Relaxed crystal structures

W4GeSi5 (Pmma), relaxed in r2SCAN:
{"group": "Pmma", "cell": {"a": 4.539, "b": 4.539, "c": 13.478}, "sites": [["Ge", "2e", 0.25, 0, 0.0513], ["Si", "2f", 0.25, 0.5, 0.9467], ["W", "2f", 0.25, 0.5, 0.1483], ["W", "2e", 0.25, 0, 0.8493], ["Si", "2e", 0.25, 0, 0.2471], ["Si", "2f", 0.25, 0.5, 0.7543], ["Si", "2f", 0.25, 0.5, 0.3467], ["Si", "2e", 0.25, 0, 0.6533], ["W", "2e", 0.25, 0, 0.4371], ["W", "2f", 0.25, 0.5, 0.5632]]}

WSi (P213), relaxed in r2SCAN:
{"group": "P2_13", "cell": {"a": 4.86}, "sites": [["W", "4a", 0.1367, 0.1367, 0.1367], ["Si", "4a", 0.8477, 0.8477, 0.8477]]}

WSi (Pnma), relaxed in r2SCAN:
{"group": "Pnma", "cell": {"a": 5.789, "b": 3.164, "c": 6.551}, "sites": [["W", "4c", 0.0065, 0.25, 0.1757], ["Si", "4c", 0.162, 0.25, 0.5571]]}

WSi (P4/mmm), relaxed in r2SCAN:
{"group": "P4/mmm", "cell": {"a": 3.196, "c": 10.998}, "sites": [["W", "1a", 0, 0, 0], ["Si", "2h", 0.5, 0.5, 0.1184], ["Si", "2g", 0, 0, 0.2418], ["W", "2h", 0.5, 0.5, 0.3545], ["W", "1b", 0, 0, 0.5]]}
